Relaxed crystal structures

LaSi (Pnma), no spin, relaxed in r2SCAN:
{"group": "Pnma", "cell": {"a": 8.498, "b": 4.01, "c": 6.072}, "sites": [["La", "4c", 0.1797, 0.25, 0.1129], ["Si", "4c", 0.033, 0.25, 0.616]]}

AcSi (Pnma), relaxed in r2SCAN:
{"group": "Pnma", "cell": {"a": 8.761, "b": 4.167, "c": 6.315}, "sites": [["Ac", "4c", 0.1792, 0.25, 0.1141], ["Si", "4c", 0.0324, 0.25, 0.6101]]}
